Relaxed structures from a DFT study of the aqueous cleavage of the Si-O bond of Si(OSiH3)2(OH)-OSiH3 (a cluster model of SiO2) by two HF; 3 further explicit waters, its parts already together

They can include metastable forms and fragments. Learned potentials proposed many of the starting structures.

The reactants' complex (2 F, 18 H, 7 O and 4 Si atoms, singlet), relaxed in B3LYP-D4 in a continuum of water:
31
pbc="F F F"
O 0.572 1.432 0.257
Si 1.049 -0.027 -0.281
O 0.408 -1.205 0.665
Si 0.973 -2.308 1.782
O 0.532 -0.204 -1.793
Si -0.447 -0.102 -3.11
O 2.659 -0.179 -0.225
Si 4.087 -0.525 -0.974
F -2.086 1.333 3.078
F 0.155 1.721 2.802
O -1.78 2.414 -0.751
O -2.38 -1.462 0.204
O -3.107 0.916 0.85
H 0.462 1.571 1.238
H 1.902 -3.251 1.119
H 1.673 -1.592 2.873
H -0.21 -3.024 2.303
H 0.073 -1.033 -4.137
H -0.432 1.284 -3.633
H -1.828 -0.487 -2.735
H 4.591 -1.821 -0.465
H 5.053 0.551 -0.657
H 3.876 -0.605 -2.439
H -2.707 1.085 1.781
H -0.914 1.537 2.95
H -1.892 3.366 -0.605
H -0.868 2.198 -0.443
H -1.405 -1.454 0.306
H -2.539 -1.646 -0.736
H -2.628 1.553 0.2
H -2.844 -0.038 0.576

The products' complex (2 F, 18 H, 7 O and 4 Si atoms, singlet), relaxed in B3LYP-D4 in a continuum of water:
31
pbc="F F F"
O 1.463 0.816 0.832
Si 0.976 -0.557 1.546
O 0.979 -1.807 0.549
Si 1.438 -3.084 -0.378
O -0.462 -0.408 2.249
Si -1.537 0.388 3.218
O -1.453 -0.082 -1.05
Si -2.595 -1.117 -0.44
F 2.068 -0.861 2.688
F 0.558 -0.801 -2.621
O -0.49 2.279 -0.173
O 1.081 3.071 -2.305
O 2.236 0.692 -1.849
H 0.752 1.454 0.527
H 1.862 -4.187 0.518
H 2.572 -2.693 -1.246
H 0.284 -3.521 -1.192
H -2.03 1.594 2.516
H -2.658 -0.534 3.502
H -0.863 0.778 4.479
H -3.312 -0.356 0.606
H -3.551 -1.524 -1.501
H -1.979 -2.334 0.137
H 1.619 3.852 -2.102
H 2.158 0.667 -0.868
H -1.086 2.757 0.425
H -0.992 1.489 -0.497
H 1.327 -0.139 -2.288
H 0.466 2.973 -1.542
H 1.908 1.605 -2.089
H -0.74 -0.411 -1.652

An intermediate (2 F, 18 H, 7 O and 4 Si atoms, singlet), relaxed in B3LYP-D4 in a continuum of water:
31
pbc="F F F"
O 1.416 0.801 0.312
Si 0.13 -0.138 0.854
O 0.089 -1.756 0.404
Si 0.179 -3.119 1.348
O -1.082 0.457 1.829
Si -1.328 0.672 3.442
O -0.795 0.357 -0.572
Si -2.227 1.19 -0.551
F 1.062 -0.555 2.271
F 1.494 1.872 -3.461
O 1.319 -2.272 -2.078
O 1.428 2.844 -1.315
O 0.086 -0.184 -2.872
H 2.194 0.783 0.889
H -0.68 -2.984 2.547
H 1.574 -3.409 1.753
H -0.317 -4.235 0.508
H -1.343 -0.623 4.165
H -0.291 1.553 4.032
H -2.653 1.321 3.587
H -3.332 0.414 0.059
H -2.106 2.509 0.112
H -2.558 1.421 -1.981
H 1.38 2.077 -0.662
H 0.671 0.578 -3.169
H 2.28 -2.181 -1.982
H 0.954 -2.156 -1.172
H 1.46 2.352 -2.477
H 0.614 3.36 -1.197
H 0.667 -1.011 -2.697
H -0.287 0.063 -1.927

An intermediate (2 F, 18 H, 7 O and 4 Si atoms, singlet), relaxed in B3LYP-D4 in a continuum of water:
31
pbc="F F F"
O 1.453 0.74 -0.932
Si 0.589 0.629 0.479
O 1.305 0.205 1.893
Si 1.866 0.931 3.266
O -1.059 0.579 0.393
Si -2.261 -0.434 0.923
O 0.573 -1.363 0.185
Si 1.327 -2.484 1.199
F 0.659 2.276 0.724
F -0.744 -0.264 -3.868
O -2.013 2.623 -1.348
O -0.361 -2.198 -2.029
O -0.031 1.836 -2.997
H 1.723 -0.094 -1.344
H 2.989 1.843 2.946
H 2.336 -0.151 4.159
H 0.778 1.692 3.925
H -2.539 -1.483 -0.082
H -1.867 -1.058 2.207
H -3.467 0.403 1.112
H 0.672 -2.501 2.52
H 1.131 -3.787 0.522
H 2.769 -2.189 1.311
H -1.737 2.023 -0.625
H -1.237 -2.587 -1.876
H -1.922 3.517 -0.985
H -0.788 2.223 -2.477
H 0.187 -1.7 -0.714
H -0.508 -1.48 -2.689
H 0.622 1.575 -2.305
H -0.442 0.678 -3.495
